Relaxed structures: AgGa3As2Se2

Superlattices of AgGa3As2Se2 and AgGa3P2Se2 were built with (100) interfaces. Each has n planes of As and then n of P, and n was varied. Indices refer to the conventional cell of the ordered crystal (P-4m2). Each stands free: its atoms and lattice relaxed, so the two kinds of layer share one in-plane lattice. The two pure crystals are given unstrained, in the same structure.

AgGa3As2Se2 (P-4m2), relaxed in HSE06 (VASP):
{"group": "P-4m2", "cell": {"a": 4.001, "c": 11.993}, "sites": [["Ag", "1a", 0, 0, 0], ["As", "2g", 0, 0.5, 0.3816], ["Ga", "1d", 0, 0, 0.5], ["Ga", "2f", 0.5, 0.5, 0.2639], ["Se", "2g", 0, 0.5, 0.8542]]}

AgGa3As2Se2 (P-4m2), relaxed in PBEsol (VASP):
{"group": "P-4m2", "cell": {"a": 3.998, "c": 11.801}, "sites": [["Ag", "1a", 0, 0, 0], ["As", "2g", 0, 0.5, 0.38], ["Ga", "1d", 0, 0, 0.5], ["Ga", "2f", 0.5, 0.5, 0.2608], ["Se", "2g", 0, 0.5, 0.8599]]}

AgGa3AsPSe2 (Pmm2), 1 + 1 superlattice, relaxed in PBEsol (VASP):
{"group": "Pmm2", "cell": {"a": 3.939, "b": 3.942, "c": 11.756}, "sites": [["Ag", "1a", 0, 0, 0.9977], ["As", "1c", 0.5, 0, 0.3848], ["Ga", "1a", 0, 0, 0.5067], ["Ga", "1d", 0.5, 0.5, 0.2639], ["Ga", "1d", 0.5, 0.5, 0.7319], ["P", "1b", 0, 0.5, 0.6197], ["Se", "1b", 0, 0.5, 0.1412], ["Se", "1c", 0.5, 0, 0.8542]]}

AgGa3AsPSe2 (Pmm2), 1 + 1 superlattice, relaxed in r2SCAN (VASP):
{"group": "Pmm2", "cell": {"a": 3.941, "b": 3.945, "c": 11.908}, "sites": [["Ag", "1a", 0, 0, 0.9978], ["As", "1c", 0.5, 0, 0.3858], ["Ga", "1a", 0, 0, 0.5063], ["Ga", "1d", 0.5, 0.5, 0.2663], ["Ga", "1d", 0.5, 0.5, 0.7297], ["P", "1b", 0, 0.5, 0.6184], ["Se", "1b", 0, 0.5, 0.1455], ["Se", "1c", 0.5, 0, 0.8502]]}

AgGa3AsPSe2 (Pm), 2 + 2 superlattice, relaxed in PBEsol (VASP):
{"group": "Pm", "cell": {"a": 7.884, "b": 3.941, "c": 11.752, "beta": 90.01}, "sites": [["Ag", "1a", 0.0023, 0, 0.0002], ["Ag", "1a", 0.4988, 0, 0.9997], ["As", "1a", 0.2478, 0, 0.383], ["As", "1b", 0.5022, 0.5, 0.6177], ["Ga", "1a", 0.5065, 0, 0.4967], ["Ga", "1a", 0.9936, 0, 0.5032], ["Ga", "1b", 0.2434, 0.5, 0.7319], ["Ga", "1b", 0.2484, 0.5, 0.2629], ["Ga", "1b", 0.7515, 0.5, 0.2693], ["Ga", "1b", 0.7559, 0.5, 0.7359], ["P", "1a", 0.7523, 0, 0.3824], ["P", "1b", 0.9969, 0.5, 0.6172], ["Se", "1a", 0.2489, 0, 0.8548], ["Se", "1a", 0.7516, 0, 0.858], ["Se", "1b", 0.5026, 0.5, 0.1443], ["Se", "1b", 0.9972, 0.5, 0.1428]]}

AgGa3AsPSe2 (Pm), 2 + 2 superlattice, relaxed in r2SCAN (VASP):
{"group": "Pm", "cell": {"a": 7.889, "b": 3.943, "c": 11.903, "beta": 90.01}, "sites": [["Ag", "1a", 0.0028, 0, 0.0004], ["Ag", "1a", 0.4984, 0, 0.9995], ["As", "1a", 0.2479, 0, 0.384], ["As", "1b", 0.5023, 0.5, 0.6166], ["Ga", "1a", 0.506, 0, 0.4969], ["Ga", "1a", 0.9939, 0, 0.503], ["Ga", "1b", 0.2436, 0.5, 0.7295], ["Ga", "1b", 0.2487, 0.5, 0.2652], ["Ga", "1b", 0.7512, 0.5, 0.2714], ["Ga", "1b", 0.7558, 0.5, 0.7337], ["P", "1a", 0.752, 0, 0.3836], ["P", "1b", 0.997, 0.5, 0.6161], ["Se", "1a", 0.2486, 0, 0.8505], ["Se", "1a", 0.752, 0, 0.854], ["Se", "1b", 0.5024, 0.5, 0.1483], ["Se", "1b", 0.9973, 0.5, 0.1472]]}

AgGa3AsPSe2 (Pmm2), 3 + 3 superlattice, relaxed in HSE06 (VASP):
{"group": "Pmm2", "cell": {"a": 3.95, "b": 11.848, "c": 11.935}, "sites": [["Ag", "1a", 0, 0, 0.0056], ["Ag", "2g", 0, 0.3387, 0.9984], ["As", "1c", 0.5, 0, 0.3799], ["As", "2g", 0, 0.1683, 0.6167], ["Ga", "1a", 0, 0, 0.4991], ["Ga", "1d", 0.5, 0.5, 0.2725], ["Ga", "1d", 0.5, 0.5, 0.7252], ["Ga", "2g", 0, 0.3369, 0.4974], ["Ga", "2h", 0.5, 0.1669, 0.7356], ["Ga", "2h", 0.5, 0.1731, 0.2676], ["P", "1b", 0, 0.5, 0.6129], ["P", "2h", 0.5, 0.3353, 0.3847], ["Se", "1b", 0, 0.5, 0.1529], ["Se", "1c", 0.5, 0, 0.8557], ["Se", "2g", 0, 0.1718, 0.1475], ["Se", "2h", 0.5, 0.337, 0.8502]]}

AgGa3AsPSe2 (Pmm2), 3 + 3 superlattice, relaxed in PBEsol (VASP):
{"group": "Pmm2", "cell": {"a": 3.947, "b": 11.823, "c": 11.738}, "sites": [["Ag", "1b", 0, 0.5, 0.0066], ["Ag", "2g", 0, 0.1601, 0.9979], ["As", "1d", 0.5, 0.5, 0.3777], ["As", "2g", 0, 0.3317, 0.6181], ["Ga", "1b", 0, 0.5, 0.4986], ["Ga", "1c", 0.5, 0, 0.271], ["Ga", "1c", 0.5, 0, 0.7267], ["Ga", "2g", 0, 0.1631, 0.4973], ["Ga", "2h", 0.5, 0.3264, 0.2648], ["Ga", "2h", 0.5, 0.3333, 0.7385], ["P", "1a", 0, 0, 0.6138], ["P", "2h", 0.5, 0.1648, 0.3839], ["Se", "1a", 0, 0, 0.1491], ["Se", "1d", 0.5, 0.5, 0.8615], ["Se", "2g", 0, 0.3274, 0.1421], ["Se", "2h", 0.5, 0.1626, 0.8549]]}

AgGa3AsPSe2 (Pmm2), 3 + 3 superlattice, relaxed in r2SCAN (VASP):
{"group": "Pmm2", "cell": {"a": 3.948, "b": 11.832, "c": 11.895}, "sites": [["Ag", "1a", 0, 0, 0.0058], ["Ag", "2g", 0, 0.3397, 0.9983], ["As", "1c", 0.5, 0, 0.3794], ["As", "2g", 0, 0.1683, 0.6169], ["Ga", "1a", 0, 0, 0.4989], ["Ga", "1d", 0.5, 0.5, 0.2728], ["Ga", "1d", 0.5, 0.5, 0.7252], ["Ga", "2g", 0, 0.3368, 0.4974], ["Ga", "2h", 0.5, 0.1668, 0.7359], ["Ga", "2h", 0.5, 0.1731, 0.2671], ["P", "1b", 0, 0.5, 0.6129], ["P", "2h", 0.5, 0.3352, 0.3847], ["Se", "1b", 0, 0.5, 0.1527], ["Se", "1c", 0.5, 0, 0.8568], ["Se", "2g", 0, 0.1721, 0.1463], ["Se", "2h", 0.5, 0.3371, 0.8511]]}

AgGa3P2Se2 (P-4m2), relaxed in PBEsol (VASP):
{"group": "P-4m2", "cell": {"a": 3.888, "c": 11.707}, "sites": [["Ag", "1a", 0, 0, 0], ["Ga", "1d", 0, 0, 0.5], ["Ga", "2f", 0.5, 0.5, 0.2711], ["P", "2g", 0, 0.5, 0.3851], ["Se", "2g", 0, 0.5, 0.8533]]}
